Relaxed structures: Pm-3m ZrRh3(100) on P21/m ZrTe3(001)

3 cells of ZrRh3(100) on 2 of ZrTe3(001), with [010] along [010]; the film is strained by +1.3% and +0.6% in the plane and −0.8% along its normal. The learned potential PET-MAD placed the film on the substrate, for up to three pairs of terminations. DFT then relaxed up to 6 Å on each side of the interface, with the rest of the substrate held and the rest of the film rigid, and the same atoms of each slab alone.

The interface (27 Rh, 24 Te and 17 Zr atoms), relaxed in r2SCAN+rVV10:
68
Lattice="3.9717 0 0 0 11.8319 0 0 0 43.2" pbc="T T F"
Te 0.996 0.997 7.26
Te 0.992 3.787 7.309
Te 0.996 6.913 7.26
Te 0.992 9.703 7.309
Zr 2.98 2.375 8.976
Zr 2.98 8.291 8.976
Te 2.979 5.337 10.121
Te 2.979 11.253 10.121
Te 0.993 2.366 11.18
Te 0.993 8.282 11.18
Zr 0.993 5.329 12.317
Zr 0.993 11.245 12.317
Te 2.979 3.914 13.982
Te 2.979 9.83 13.982
Te 2.979 0.789 14.055
Te 2.979 6.705 14.055
Te 0.993 2.373 17.357
Te 0.993 5.163 17.43
Te 0.993 8.288 17.357
Te 0.993 11.079 17.43
Zr 2.979 3.748 19.096
Zr 2.979 9.664 19.096
Te 2.947 6.729 20.163
Te 2.969 0.836 20.266
Te 0.991 3.813 21.333
Te 0.973 9.679 21.295
Zr 0.941 6.783 22.3
Zr 0.951 1.001 22.436
Te 2.897 11.234 23.899
Te 2.93 5.548 23.994
Te 3.335 2.421 24.54
Te 1.325 8.381 24.718
Rh 1.373 2.415 26.219
Rh 3.369 0.395 26.279
Rh 3.409 4.398 26.341
Rh 1.426 6.335 26.263
Rh 3.348 8.345 26.364
Rh 1.378 10.345 26.367
Rh 1.37 0.472 28.204
Rh 1.372 4.364 28.21
Zr 3.345 6.359 28.227
Zr 3.345 2.415 28.253
Rh 1.358 8.326 28.252
Zr 3.351 10.295 28.264
Rh 3.358 0.458 30.168
Rh 1.37 2.423 30.175
Rh 3.357 4.38 30.17
Rh 1.37 6.351 30.16
Rh 3.35 8.327 30.176
Rh 1.369 10.311 30.172
Rh 1.371 0.446 32.107
Zr 3.354 2.418 32.089
Rh 1.371 4.39 32.107
Zr 3.354 6.362 32.089
Rh 1.371 8.334 32.107
Zr 3.354 10.306 32.089
Rh 3.356 0.445 34.058
Rh 1.37 2.417 34.058
Rh 3.356 4.389 34.058
Rh 1.37 6.361 34.058
Rh 3.356 8.333 34.058
Rh 1.37 10.305 34.058
Zr 3.357 2.416 35.877
Zr 3.357 6.36 35.877
Zr 3.357 10.304 35.877
Rh 1.371 0.445 35.953
Rh 1.371 4.389 35.953
Rh 1.371 8.332 35.953

The strained slab of Pm-3m ZrRh3(100) alone (27 Rh and 9 Zr atoms), relaxed in r2SCAN+rVV10:
36
Lattice="3.9717 0 0 0 11.8319 0 0 0 23.04" pbc="T T F"
Rh 3.304 0.455 6.718
Rh 1.318 2.426 6.718
Rh 3.304 4.399 6.718
Rh 1.318 6.37 6.718
Rh 3.304 8.343 6.718
Rh 1.318 10.314 6.718
Rh 1.318 0.455 8.59
Zr 3.303 2.427 8.554
Rh 1.318 4.399 8.59
Zr 3.303 6.371 8.554
Rh 1.318 8.343 8.59
Zr 3.303 10.315 8.554
Rh 3.304 0.455 10.511
Rh 1.317 2.427 10.496
Rh 3.304 4.399 10.511
Rh 1.317 6.371 10.496
Rh 3.304 8.343 10.511
Rh 1.317 10.315 10.496
Rh 1.319 0.455 12.44
Zr 3.302 2.427 12.421
Rh 1.319 4.399 12.44
Zr 3.302 6.371 12.421
Rh 1.319 8.343 12.44
Zr 3.302 10.315 12.421
Rh 3.303 0.453 14.39
Rh 1.317 2.426 14.391
Rh 3.303 4.397 14.39
Rh 1.317 6.37 14.391
Rh 3.303 8.341 14.39
Rh 1.317 10.314 14.391
Zr 3.305 2.425 16.209
Zr 3.305 6.369 16.209
Zr 3.305 10.313 16.209
Rh 1.318 0.453 16.285
Rh 1.318 4.397 16.285
Rh 1.318 8.341 16.285

The interface (27 Rh, 24 Te and 17 Zr atoms), relaxed in r2SCAN+rVV10:
68
Lattice="3.9717 0 0 0 11.8319 0 0 0 43.2" pbc="T T F"
Te 0.996 0.997 7.208
Te 0.996 6.913 7.208
Te 0.992 3.787 7.258
Te 0.992 9.703 7.258
Zr 2.98 2.375 8.925
Zr 2.98 8.291 8.925
Te 2.979 5.337 10.07
Te 2.979 11.253 10.07
Te 0.993 2.366 11.128
Te 0.993 8.282 11.128
Zr 0.993 5.329 12.265
Zr 0.993 11.245 12.265
Te 2.979 3.914 13.931
Te 2.979 9.83 13.931
Te 2.979 0.789 14.004
Te 2.979 6.705 14.004
Te 0.993 2.373 17.306
Te 0.993 8.288 17.306
Te 0.993 5.163 17.379
Te 0.993 11.079 17.379
Zr 2.979 3.748 19.045
Zr 2.979 9.664 19.045
Te 2.977 0.802 20.167
Te 2.977 6.726 20.225
Te 0.992 3.774 21.233
Te 0.992 9.656 21.261
Zr 0.99 0.843 22.322
Zr 0.99 6.767 22.384
Te 2.976 2.257 24.028
Te 2.976 5.184 23.98
Te 2.975 11.187 23.971
Te 2.969 8.178 24.376
Zr 0.982 0.397 26.409
Rh 2.967 6.263 26.362
Rh 2.967 10.182 26.372
Rh 2.967 2.341 26.532
Zr 0.982 4.253 26.524
Zr 0.982 8.226 26.599
Rh 2.967 0.32 28.313
Rh 2.967 4.314 28.343
Rh 2.967 8.238 28.345
Rh 0.981 10.237 28.315
Rh 0.981 2.298 28.359
Rh 0.981 6.248 28.353
Zr 0.981 0.338 30.295
Rh 2.967 2.306 30.331
Zr 0.981 4.287 30.306
Rh 2.967 6.269 30.329
Zr 0.981 8.246 30.301
Rh 2.967 10.209 30.319
Rh 2.966 0.345 32.231
Rh 0.981 2.318 32.23
Rh 2.966 4.289 32.231
Rh 0.981 6.262 32.23
Rh 2.966 8.233 32.231
Rh 0.981 10.206 32.23
Zr 0.982 0.348 34.161
Rh 2.967 2.318 34.189
Zr 0.982 4.292 34.161
Rh 2.967 6.262 34.189
Zr 0.982 8.236 34.161
Rh 2.967 10.206 34.189
Rh 2.969 0.341 35.984
Rh 0.983 2.319 35.982
Rh 2.969 4.285 35.984
Rh 0.983 6.262 35.982
Rh 2.969 8.229 35.984
Rh 0.983 10.207 35.982

The strained slab of Pm-3m ZrRh3(100) alone (27 Rh and 9 Zr atoms), relaxed in r2SCAN+rVV10:
36
Lattice="3.9717 0 0 0 11.8319 0 0 0 23.04" pbc="T T F"
Zr 0.976 0.355 6.827
Rh 2.962 2.327 6.76
Zr 0.976 4.299 6.827
Rh 2.962 6.271 6.76
Zr 0.976 8.243 6.827
Rh 2.962 10.215 6.76
Rh 2.962 0.355 8.653
Rh 0.976 2.327 8.65
Rh 2.962 4.299 8.653
Rh 0.976 6.271 8.65
Rh 2.962 8.243 8.653
Rh 0.976 10.215 8.65
Zr 0.976 0.355 10.587
Rh 2.962 2.327 10.634
Zr 0.976 4.299 10.587
Rh 2.962 6.271 10.635
Zr 0.976 8.243 10.587
Rh 2.962 10.215 10.634
Rh 2.961 0.354 12.532
Rh 0.976 2.328 12.53
Rh 2.961 4.298 12.532
Rh 0.976 6.272 12.53
Rh 2.961 8.242 12.532
Rh 0.976 10.216 12.53
Zr 0.977 0.358 14.462
Rh 2.962 2.327 14.489
Zr 0.977 4.302 14.462
Rh 2.962 6.271 14.489
Zr 0.977 8.246 14.462
Rh 2.962 10.215 14.489
Rh 2.964 0.35 16.284
Rh 0.977 2.328 16.282
Rh 2.964 4.294 16.284
Rh 0.977 6.272 16.282
Rh 2.964 8.238 16.284
Rh 0.977 10.216 16.282
